Relaxed crystal structures

TaMo7Ge16 (I4/mmm), relaxed in r2SCAN:
{"group": "I4/mmm", "cell": {"a": 6.652, "c": 16.462}, "sites": [["Ta", "2a", 0, 0, 0], ["Mo", "2b", 0, 0, 0.5], ["Mo", "4c", 0, 0.5, 0], ["Mo", "8f", 0.25, 0.25, 0.25], ["Ge", "4e", 0, 0, 0.169], ["Ge", "4e", 0, 0, 0.3303], ["Ge", "8g", 0, 0.5, 0.1694], ["Ge", "16m", 0.2517, 0.2517, 0.0813]]}

TaMo7Ge4Si12 (I4/mmm), relaxed in r2SCAN:
{"group": "I4/mmm", "cell": {"a": 6.479, "c": 15.903}, "sites": [["Ta", "2a", 0, 0, 0], ["Mo", "2b", 0, 0, 0.5], ["Mo", "4c", 0, 0.5, 0], ["Mo", "8f", 0.25, 0.25, 0.25], ["Si", "4e", 0, 0, 0.168], ["Si", "4e", 0, 0, 0.3313], ["Ge", "8g", 0, 0.5, 0.1661], ["Si", "16m", 0.2517, 0.2517, 0.0815]]}

TaMo7Ge8Si8 (P4mm), relaxed in r2SCAN:
{"group": "P4mm", "cell": {"a": 6.848, "c": 7.738}, "sites": [["Ta", "1a", 0, 0, 0.2493], ["Mo", "1b", 0.5, 0.5, 0.246], ["Mo", "2c", 0.5, 0, 0.2452], ["Mo", "4d", 0.2514, 0.2514, 0.7544], ["Ge", "1a", 0, 0, 0.6067], ["Ge", "1b", 0.5, 0.5, 0.6023], ["Ge", "2c", 0.5, 0, 0.6032], ["Ge", "4d", 0.2523, 0.2523, 0.399], ["Si", "4e", 0.2502, 0, 0.9985], ["Si", "4f", 0.2498, 0.5, 0.0002]]}

Re8Al9Ge7 (P4mm), relaxed in r2SCAN:
{"group": "P4mm", "cell": {"a": 6.47, "c": 8.2}, "sites": [["Re", "1a", 0, 0, 0.25], ["Re", "1b", 0.5, 0.5, 0.2543], ["Re", "2c", 0.5, 0, 0.2509], ["Re", "4d", 0.2511, 0.2511, 0.7388], ["Al", "4d", 0.2503, 0.2503, 0.0781], ["Al", "1a", 0, 0, 0.9067], ["Al", "1b", 0.5, 0.5, 0.9099], ["Al", "2c", 0.5, 0, 0.9116], ["Ge", "4d", 0.2467, 0.2467, 0.4045], ["Al", "1a", 0, 0, 0.5831], ["Ge", "1b", 0.5, 0.5, 0.5857], ["Ge", "2c", 0.5, 0, 0.5875]]}

Re8Al9Ge7H (Pm), no spin, relaxed in r2SCAN:
{"group": "Pm", "cell": {"a": 6.504, "b": 6.533, "c": 8.172, "beta": 90.03}, "sites": [["Re", "1a", 0, 0, 0], ["Re", "1a", 0.4991, 0, 0.9989], ["Re", "1b", 0.0003, 0.5, 0.0003], ["Re", "1b", 0.4959, 0.5, 0.9979], ["Re", "2c", 0.2503, 0.252, 0.5103], ["Re", "2c", 0.7483, 0.2505, 0.5126], ["Al", "1a", 0.0075, 0, 0.6618], ["Al", "1a", 0.4989, 0, 0.3383], ["Al", "1a", 0.9994, 0, 0.3436], ["Al", "1b", 0.5006, 0.5, 0.3406], ["Al", "1b", 0.9973, 0.5, 0.339], ["Al", "2c", 0.2491, 0.2509, 0.1732], ["Al", "2c", 0.7489, 0.2476, 0.173], ["Ge", "1a", 0.4918, 0, 0.6569], ["Ge", "1b", 0.0008, 0.5, 0.6607], ["Ge", "1b", 0.4973, 0.5, 0.6624], ["Ge", "2c", 0.2459, 0.2471, 0.8461], ["Ge", "2c", 0.7525, 0.2253, 0.8383], ["H", "1b", 0.749, 0.5, 0.9081]]}

VMo7Ge4Si12 (P4/mmm), relaxed in r2SCAN:
{"group": "P4/mmm", "cell": {"a": 3.219, "c": 31.725}, "sites": [["V", "1a", 0, 0, 0], ["Ge", "2h", 0.5, 0.5, 0.0408], ["Ge", "2g", 0, 0, 0.0876], ["Mo", "2h", 0.5, 0.5, 0.1312], ["Si", "2g", 0, 0, 0.1713], ["Si", "2h", 0.5, 0.5, 0.2129], ["Mo", "2g", 0, 0, 0.254], ["Si", "2h", 0.5, 0.5, 0.2942], ["Si", "2g", 0, 0, 0.3363], ["Mo", "2h", 0.5, 0.5, 0.377], ["Si", "2g", 0, 0, 0.4174], ["Si", "2h", 0.5, 0.5, 0.4595], ["Mo", "1b", 0, 0, 0.5]]}

NbMo7Ge4Si12 (P4/mmm), relaxed in r2SCAN:
{"group": "P4/mmm", "cell": {"a": 3.235, "c": 31.9}, "sites": [["Nb", "1a", 0, 0, 0], ["Ge", "2h", 0.5, 0.5, 0.0446], ["Ge", "2g", 0, 0, 0.091], ["Mo", "2h", 0.5, 0.5, 0.1339], ["Si", "2g", 0, 0, 0.1738], ["Si", "2h", 0.5, 0.5, 0.2152], ["Mo", "2g", 0, 0, 0.2558], ["Si", "2h", 0.5, 0.5, 0.2958], ["Si", "2g", 0, 0, 0.3376], ["Mo", "2h", 0.5, 0.5, 0.3779], ["Si", "2g", 0, 0, 0.418], ["Si", "2h", 0.5, 0.5, 0.4598], ["Mo", "1b", 0, 0, 0.5]]}

TaMo7Ge4Si12 (P4/mmm), relaxed in r2SCAN:
{"group": "P4/mmm", "cell": {"a": 3.235, "c": 31.869}, "sites": [["Ta", "1a", 0, 0, 0], ["Ge", "2h", 0.5, 0.5, 0.0444], ["Ge", "2g", 0, 0, 0.0908], ["Mo", "2h", 0.5, 0.5, 0.1335], ["Si", "2g", 0, 0, 0.1737], ["Si", "2h", 0.5, 0.5, 0.215], ["Mo", "2g", 0, 0, 0.2555], ["Si", "2h", 0.5, 0.5, 0.2956], ["Si", "2g", 0, 0, 0.3375], ["Mo", "2h", 0.5, 0.5, 0.3778], ["Si", "2g", 0, 0, 0.4179], ["Si", "2h", 0.5, 0.5, 0.4598], ["Mo", "1b", 0, 0, 0.5]]}

CaInGe2Te4 (R-3m), relaxed in r2SCAN:
{"group": "R-3m", "cell": {"a": 4.317, "c": 43.435}, "sites": [["Ca", "3a", 0, 0, 0], ["In", "3b", 0, 0, 0.5], ["Ge", "6c", 0, 0, 0.2482], ["Te", "6c", 0, 0, 0.1233], ["Te", "6c", 0, 0, 0.3783]]}

InGe3Te4 (R-3m), relaxed in r2SCAN:
{"group": "R-3m", "cell": {"a": 4.25, "c": 42.057}, "sites": [["Ge", "3a", 0, 0, 0], ["In", "3b", 0, 0, 0.5], ["Ge", "6c", 0, 0, 0.2518], ["Te", "6c", 0, 0, 0.1217], ["Te", "6c", 0, 0, 0.3739]]}

TaW2Mo5Ge4Si12 (P4/mmm), relaxed in r2SCAN:
{"group": "P4/mmm", "cell": {"a": 3.238, "c": 31.844}, "sites": [["Ta", "1a", 0, 0, 0], ["Ge", "2h", 0.5, 0.5, 0.0443], ["Ge", "2g", 0, 0, 0.0904], ["W", "2h", 0.5, 0.5, 0.1335], ["Si", "2g", 0, 0, 0.1737], ["Si", "2h", 0.5, 0.5, 0.215], ["Mo", "2g", 0, 0, 0.2554], ["Si", "2h", 0.5, 0.5, 0.2956], ["Si", "2g", 0, 0, 0.3375], ["Mo", "2h", 0.5, 0.5, 0.3777], ["Si", "2g", 0, 0, 0.4179], ["Si", "2h", 0.5, 0.5, 0.4598], ["Mo", "1b", 0, 0, 0.5]]}

TaMo7Ge4Si12 (P4/mmm), relaxed in r2SCAN:
{"group": "P4/mmm", "cell": {"a": 3.316, "c": 31.348}, "sites": [["Ta", "1a", 0, 0, 0], ["Ge", "2h", 0.5, 0.5, 0.0441], ["Ge", "2g", 0, 0, 0.0924], ["Mo", "2h", 0.5, 0.5, 0.1319], ["Si", "4i", 0, 0.5, 0.1926], ["Mo", "2g", 0, 0, 0.254], ["Si", "2h", 0.5, 0.5, 0.2923], ["Si", "2g", 0, 0, 0.3368], ["Mo", "2h", 0.5, 0.5, 0.3765], ["Si", "2g", 0, 0, 0.4173], ["Si", "2h", 0.5, 0.5, 0.4595], ["Mo", "1b", 0, 0, 0.5]]}
